Relaxed crystal structures

YCuOS (R-3m), relaxed in r2SCAN:
{"group": "R-3m", "cell": {"a": 3.797, "c": 29.568}, "sites": [["Y", "6c", 0, 0, 0.3818], ["Cu", "6c", 0, 0, 0.1926], ["O", "6c", 0, 0, 0.3047], ["S", "6c", 0, 0, 0.112]]}

LiCuO2 (I41/amd), relaxed in r2SCAN:
{"group": "I4_1/amd", "origin": 2, "cell": {"a": 5.421, "c": 9.973}, "sites": [["Li", "8c", 0, 0, 0], ["Cu", "8d", 0, 0, 0.5], ["O", "16h", 0, 0.4729, 0.2239]]}

NaCuO2 (Cmcm), relaxed in r2SCAN:
{"group": "Cmcm", "cell": {"a": 2.721, "b": 6.317, "c": 10.656}, "sites": [["Cu", "4a", 0, 0, 0], ["Na", "4c", 0, 0.2441, 0.25], ["O", "8f", 0, 0.5409, 0.1118]]}

NaCuO2 (Cmcm), relaxed in BEEF-vdW:
{"group": "Cmcm", "cell": {"a": 3.765, "b": 10.949, "c": 5.443}, "sites": [["Cu", "4c", 0, 0.9967, 0.25], ["Na", "4c", 0, 0.709, 0.25], ["O", "8f", 0, 0.1146, 0.0064]]}
